Crystal record: BaCuGaSn2 (I4mm)

BaCuGaSn2 was built from BaPtGaSn2 (I4mm; itself a constructed crystal) by replacing Pt by Cu.

The geometry is from r2SCAN (500 eV cutoff) under symmetry constraints. Values from the hybrid HSE06 follow a separate relaxation.

Computing times, on virtual CPUs of a shared AMD EPYC server
Method | k-points | One run
r2SCAN | 8×8×8 | 85 s on 1 CPU
r2SCAN+SOC | 8×8×8 | 3.2 min on 1 CPU
HSE06 | 7×7×7 | 90 s on 4 CPUs
HISS | 7×7×7 | 82 s on 4 CPUs
One run is the wall time to compute the 5-atom cell from scratch, at fixed geometry with those k-points, plus any analysis of its bands, orbitals and charges, which differs between methods.

The plasma energy is the unscreened one, from the bands' slopes on the Fermi surface, which was sampled on a fine grid of its own, and not on the k-mesh. It is not the plasmon's energy, which is shifted by transitions between bands. Among metals that have been measured, Drude fits to optical data mostly come within 10% of such values for simple and noble metals. They are up to about 40% lower for transition metals and their compounds, and lower still for strongly correlated ones. The mean over directions is a root mean square, and can be far from the value in any one direction: here the values in the basal plane and along c differ by a factor of up to 1.7. The resistivity is only the part that phonons cause in a perfect, ordered crystal, by the Boltzmann equation with harmonic phonons and no thermal expansion. In tests, half of 74 compounds measured 1.1 to 2 times r2SCAN's value, or 1.2 to 2.1 times PBEsol's, in part from their defects. A quarter measured more, carbides often several times as much, and a few about a third less than was computed. The mean over directions is the inverse of the mean conductivity, and is near a polycrystal's value. HSE06 tends to make a metal's bands too wide and its moments too large, so a GGA is often nearer to measurement.

The crystal is tetragonal (I4mm). Its primitive cell in extended XYZ format, in Å:
5
Lattice="-4.7363 0 0 0 4.7363 0 2.3681 -2.3681 -5.5228" pbc="T T T"
Ga 0 0 -4.536
Sn -2.368 0 -2.809
Sn 0 2.368 -2.809
Ba 0 0 -0.054
Cu -2.368 2.368 -1.486

At 0 K, r2SCAN finds no imaginary vibration in a supercell of 135 atoms.

Property | Method and value
Formation energy (eV/atom) | r2SCAN gives −0.446, HSE06 gives −0.450
Volume per atom (Å³) | r2SCAN gives 24.78, HSE06 gives 24.89
Resistivity from phonons at 300 K (mean over directions), in μΩ cm | r2SCAN gives 17.3
Drude plasma energy (mean over directions), in eV | r2SCAN gives 5.22

It has no band gap in r2SCAN. It has none in HSE06 or HISS either.